Relaxed point defects in Hf5MoN6 (C2/m)

Each is one defect in a periodic cell, named by the atoms that it adds and removes. Nearby atoms may have rearranged, and its site needn't be the most stable one. Unless it was free, the lattice is the bulk crystal's, which may come from another functional.

Rh in place of one Hf atom (Hf29Mo6N36Rh), relaxed in r2SCAN:
72
Lattice="0 9.5512 0 -6.4601 -4.7756 -5.1951 -3.6211 0 10.3665" pbc="T T T"
Rh -6.107 4.855 -4.538
N -5.529 -2.857 -3.875
N -5.52 0.019 -3.936
N -5.5 2.977 -3.844
Hf -7.343 -3.229 -2.619
Hf -4.594 -1.556 -2.56
Hf -4.586 1.561 -2.554
Hf -7.35 3.254 -2.616
Mo -7.32 0.008 -2.508
Mo -4.385 4.662 -2.486
N -6.39 4.776 -1.314
N -3.663 6.451 -1.275
N -6.397 -1.673 -1.247
N -3.762 0.003 -1.23
N -6.392 1.68 -1.247
N -3.637 3.066 -1.22
Hf -2.774 4.771 -0.079
Hf -2.659 -1.499 -0.048
Hf -5.513 -0.001 -0.01
Hf -2.65 1.494 -0.048
Hf -8.264 4.769 -0.015
Hf -5.537 3.259 0.061
Hf -5.543 6.286 0.051
N -4.418 4.78 1.247
N -7.404 -3.125 1.272
N -4.591 -1.606 1.283
N -7.279 0 1.252
N -4.593 1.596 1.297
N -7.409 3.122 1.275
N -1.816 3.155 1.253
N -1.815 6.407 1.253
N -2 -0.004 1.387
Mo -6.306 4.773 2.414
Hf -6.462 -1.592 2.588
Hf -6.465 1.592 2.589
Hf -3.631 3.181 2.566
Hf -3.629 6.373 2.567
Mo -3.784 -0.009 2.762
N -8.143 4.775 3.69
N -8.253 -1.629 3.904
N -5.657 0.002 3.912
N -8.252 1.638 3.913
N -2.675 1.652 3.877
N -5.499 3.16 3.881
N -2.801 4.774 3.893
N -5.503 6.389 3.881
N -2.67 7.895 3.882
Hf -4.534 -1.512 5.1
Hf -4.534 1.51 5.103
Hf -7.304 0.006 5.239
Hf -7.425 3.302 5.162
Hf -1.813 3.251 5.174
Hf -4.578 4.774 5.157
Hf -7.436 6.272 5.163
Hf -1.812 6.298 5.17
N -6.431 -1.659 6.42
N -6.426 1.659 6.422
N -3.69 3.128 6.406
N -6.343 4.785 6.37
N -3.696 6.426 6.41
N -3.706 -0.002 6.487
Hf -5.528 3.21 7.699
Mo -2.712 4.78 7.714
Hf -5.527 6.341 7.702
Mo -5.569 -0.008 7.844
Hf -2.753 1.531 7.772
Hf -2.756 8.015 7.776
N -4.567 1.71 8.977
N -4.571 7.831 8.985
N -4.571 4.798 9.07
Hf -3.644 3.183 10.299
Hf -3.632 6.384 10.335

Rh in place of one Mo atom (Hf30Mo5N36Rh), relaxed in r2SCAN:
72
Lattice="0 9.5512 0 -6.4601 -4.7756 -5.1951 -3.6211 0 10.3665" pbc="T T T"
Hf -6.464 1.517 -5.163
N -5.415 -0.07 -3.978
N -5.582 -3.15 -3.925
N -5.57 3.158 -3.918
Mo -4.503 4.788 -2.731
Hf -7.363 -3.185 -2.602
Hf -4.665 -1.615 -2.608
Rh -7.363 0.702 -2.598
Hf -4.661 1.582 -2.605
Hf -7.362 3.274 -2.601
N -3.813 -0.017 -1.32
N -3.676 3.158 -1.291
N -6.381 4.764 -1.326
N -3.671 6.378 -1.286
N -6.39 -1.736 -1.228
N -6.321 1.712 -1.125
Hf -2.733 -1.509 -0.092
Hf -2.733 1.498 -0.081
Hf -8.256 -4.764 0.004
Hf -8.255 -1.539 -0.028
Hf -5.53 -0.025 -0.042
Hf -8.259 1.519 -0.037
Hf -0.01 3.234 0.019
Hf -2.736 4.749 0.03
Hf -5.53 3.268 0.082
Hf -5.532 6.274 0.071
N -1.942 6.484 1.116
N -1.873 3.041 1.217
N -7.38 -3.123 1.286
N -4.587 -1.617 1.281
N -7.282 -0.01 1.285
N -1.884 -0.012 1.316
N -4.593 1.604 1.275
N -7.388 3.11 1.291
N -4.451 4.759 1.312
Mo -6.338 4.778 2.5
Hf -9.172 -3.216 2.581
Hf -6.425 -1.608 2.586
Mo -9.173 -0.003 2.577
Hf -6.416 1.58 2.589
Hf -9.173 3.198 2.583
Hf -3.597 3.16 2.598
Hf -3.603 6.357 2.595
Mo -3.76 0.018 2.722
N -8.219 4.763 3.837
N -8.217 -1.648 3.921
N -5.586 -0.014 3.901
N -8.223 1.633 3.932
N -2.68 1.628 3.917
N -5.477 3.139 3.904
N -5.459 6.4 3.908
N -2.695 7.935 3.908
N -2.849 4.708 3.968
Hf -4.517 -1.513 5.144
Hf -4.511 1.506 5.131
Hf -7.279 -0.007 5.168
Hf -7.366 3.263 5.212
Hf -4.602 4.769 5.193
Hf -7.373 6.279 5.225
N -6.425 1.624 6.449
N -3.667 3.125 6.436
N -3.662 6.412 6.425
N -6.408 -1.639 6.452
N -3.667 -0.013 6.521
N -6.298 4.763 6.456
Hf -5.46 3.169 7.77
Hf -5.467 6.358 7.769
Mo -5.55 -0.003 7.856
N -4.507 1.651 9.069
N -4.6 4.766 9.072
N -4.496 7.884 9.068
Hf -3.629 0.01 10.353

Rh in place of one N atom (Hf30Mo6N35Rh), relaxed in r2SCAN:
72
Lattice="0 9.5512 0 -6.4601 -4.7756 -5.1951 -3.6211 0 10.3665" pbc="T T T"
N -5.571 0.054 -3.874
N -5.579 3.115 -3.944
Rh -5.435 -3.311 -3.8
Hf -4.595 1.61 -2.588
Hf -7.335 3.219 -2.615
Hf -4.529 -1.42 -2.548
Mo -4.517 4.512 -2.421
N -3.648 0.057 -1.269
N -6.395 1.653 -1.265
N -6.503 4.766 -1.29
N -3.653 6.416 -1.266
N -6.391 -1.619 -1.248
N -3.59 3.048 -1.153
Hf -8.242 1.517 -0.056
Hf -5.514 6.297 -0.052
Hf -2.794 -1.557 0.047
Hf -8.242 -1.496 -0.033
Hf -5.509 -0.003 0.017
Hf -5.502 3.242 0.006
Hf -8.262 4.778 -0.011
Hf -2.749 4.772 -0.005
Hf -2.772 1.533 0.069
N -7.363 -3.136 1.232
N -4.609 -1.636 1.264
N -7.362 0.017 1.31
N -1.756 -0.008 1.274
N -4.619 1.634 1.315
N -7.372 3.143 1.252
N -1.87 3.202 1.298
N -4.516 4.802 1.271
N -1.82 6.39 1.277
Hf -9.162 -3.193 2.56
Hf -6.4 -1.563 2.555
Mo -3.586 -0.022 2.571
Hf -6.43 1.58 2.596
Hf -3.702 3.222 2.6
Mo -6.381 4.773 2.555
Hf -3.661 6.385 2.583
Hf -1.038 1.649 2.662
Mo -0.967 4.77 2.739
N -8.223 -1.603 3.833
N -5.495 0.009 3.842
N -8.296 4.754 3.808
N -8.193 1.669 3.903
N -5.487 3.141 3.939
N -2.839 4.785 3.904
N -5.396 6.433 3.875
N -2.697 7.908 3.921
N -2.779 1.65 3.957
Hf -7.211 6.31 4.991
Hf -10.044 -1.483 5.082
Hf -10.033 1.532 5.122
Hf -4.59 -1.496 5.188
Hf -7.331 0.003 5.177
Hf -4.613 1.518 5.21
Hf -7.362 3.299 5.183
Hf -4.544 4.778 5.195
N -6.4 -1.617 6.441
N -3.554 -0.009 6.44
N -6.44 1.643 6.446
N -6.337 4.763 6.448
N -3.674 6.409 6.419
N -3.659 3.167 6.466
Mo -5.381 0.019 7.708
Hf -5.521 6.356 7.748
Hf -2.726 7.922 7.748
Hf -5.504 3.162 7.764
Mo -2.781 4.842 7.847
N -4.58 7.862 9.045
N -4.54 1.65 9.067
N -4.653 4.786 9.084
Hf -3.74 -0.069 10.201
